Relaxed structures: amorphous SiO2/HfO2 with an oxide layer of 75% Lu and 25% Nd

Each slab has the added oxide between SiO2 below and HfO2 above. Learned potentials melted, quenched and relaxed it. DFT then relaxed only its middle, for up to 12 steps.

A slab (Hf24Lu6Nd2O108Si24), relaxed in r2SCAN:
164
Lattice="10.5 0 0 0 10.5 0 0 0 29" pbc="T T F"
O 0.847 8.879 5.015
O 0.932 1.259 5.231
O 0.265 6.257 5.342
O 2.784 7.264 5.358
Si 1.23 7.497 5.786
O 1.045 3.868 5.936
Si 0.783 10.255 5.867
O 8.918 4.305 6.005
O 5.348 8.243 5.968
O 4.71 5.647 6.095
Si 10.377 4.962 6.249
Si 4.135 7.156 6.215
Si 1.398 2.364 6.36
O 9.794 10.191 6.463
O 8.168 1.87 6.586
O 2.973 2.084 6.662
O 4.761 0.127 6.752
O 6.418 3.913 6.783
O 2.071 10.156 6.885
Si 7.937 3.423 6.959
Si 5.804 9.42 7.036
O 7.31 9.97 6.968
Si 8.584 0.428 7.21
Si 3.33 0.616 7.291
Si 5.347 4.935 7.411
O 1.03 7.616 7.415
O 0.608 2.029 7.741
O 10.328 5.417 7.811
O 3.703 7.353 7.773
O 4.253 4.157 8.32
O 5.888 6.121 8.433
O 8.192 3.64 8.533
O 5.713 8.797 8.54
Si 0.256 6.779 8.58
O 9.165 0.664 8.732
Si 4.938 7.411 8.83
O 3.46 0.611 8.899
Si 10.47 1.517 9.136
O 9.495 7.601 9.145
O 1.287 6.393 9.76
Si 3.9 3.94 9.863
O 1.036 0.67 10.003
Si 8.337 3.259 10.115
Si 2.588 0.215 10.203
O 9.951 2.63 10.247
O 2.522 3.332 10.207
O 4.471 7.161 10.352
O 2.673 9.112 10.385
O 7.445 2.016 10.592
Si 9.009 7.961 10.687
O 4.97 4.346 10.907
O 7.548 7.39 10.982
O 9.02 9.538 10.961
O 8.137 4.501 11.079
Si 3.477 8.058 11.343
Si 1.001 6.4 11.376
O 3.058 0.958 11.557
Lu 6.52 5.721 11.552
O 10.189 7.302 11.625
O 0.788 4.937 11.942
O 2.379 7.07 12.011
Nd 8.311 0.678 12.083
Nd 1.375 2.894 12.18
O 4.477 8.816 12.325
Lu 4.117 0.143 13.185
O 6.341 0.942 13.477
O 10.09 1.531 13.614
O 6.024 5.926 13.619
O 10.222 9.151 13.799
O 2.423 1.644 14.178
O 2.571 9.485 14.16
O 1.747 4.55 14.34
O 10.231 6.403 14.326
Hf 0.903 0.139 14.499
Si 10.079 7.941 14.825
Si 5.65 6.505 15.019
Si 6.316 0.954 15.085
Si 0.398 5.136 15.056
O 6.06 8.084 15.315
O 4.803 0.521 15.433
O 4.001 6.642 15.388
O 4.42 3.517 15.486
Lu 9.122 2.083 15.648
O 9.916 3.978 15.563
O 8.643 7.976 15.58
O 7.442 10.364 15.587
O 6.882 2.317 15.86
Hf 3.033 4.857 15.874
Hf 3.243 1.763 16.041
O 0.71 8.151 16.02
Lu 2.863 8.581 15.99
Si 7.347 8.793 16.032
O 10.224 0.371 16.092
O 6.237 5.647 16.334
O 2.106 0.151 16.474
O 1.137 5.691 16.474
O 2.075 3.202 16.779
Hf 5.803 3.697 17.132
O 7.041 8.643 17.602
O 4.549 2.206 17.738
O 4.179 8.765 17.704
O 9.745 2.065 17.846
O 4.171 5.154 17.757
O 9.395 5.633 17.875
Hf 0.451 0.056 18.018
Lu 5.483 7.124 18.018
Hf 0.212 7.215 18.003
Lu 0.465 3.983 18.075
O 9.576 9.021 18.054
O 1.565 8.726 18.467
O 7.24 3.744 18.619
O 1.463 5.982 18.953
O 2.152 0.595 19.065
O 7.396 0.29 19.356
O 2.088 3.499 19.444
Hf 8.137 8.915 19.411
Hf 3.287 9.208 19.423
Hf 8.516 1.893 19.479
Hf 3.52 2.024 19.507
Hf 8.325 5.433 19.503
O 7.041 7.017 19.502
Hf 3.178 5.236 19.569
O 4.174 7.213 19.849
O 9.925 0.401 19.899
O 9.631 7.225 19.912
O 4.495 0.232 20.007
O 4.591 3.754 20.035
O 9.608 3.781 19.96
O 3.31 1.996 21.601
O 8.557 1.994 21.597
O 3.305 5.488 21.603
O 8.554 5.488 21.604
O 3.308 8.987 21.604
O 8.556 8.985 21.602
O 0.582 1.991 21.797
O 5.833 1.989 21.793
O 0.58 5.49 21.806
O 5.831 5.489 21.8
O 0.582 8.987 21.8
O 5.832 8.988 21.797
Hf 4.72 0.24 22.086
Hf 9.97 0.239 22.084
Hf 4.716 3.739 22.085
Hf 9.967 3.739 22.09
Hf 4.717 7.237 22.087
Hf 9.967 7.239 22.093
Hf 2.054 1.99 23.185
Hf 7.304 1.99 23.181
Hf 2.053 5.488 23.189
Hf 7.302 5.488 23.188
Hf 2.053 8.988 23.188
Hf 7.302 8.987 23.185
O 0.907 0.24 23.611
O 3.348 0.241 23.556
O 6.157 0.241 23.61
O 8.596 0.242 23.551
O 0.905 3.737 23.616
O 3.345 3.739 23.559
O 6.155 3.738 23.61
O 8.596 3.738 23.561
O 0.904 7.241 23.62
O 3.344 7.238 23.558
O 6.154 7.239 23.613
O 8.594 7.239 23.563
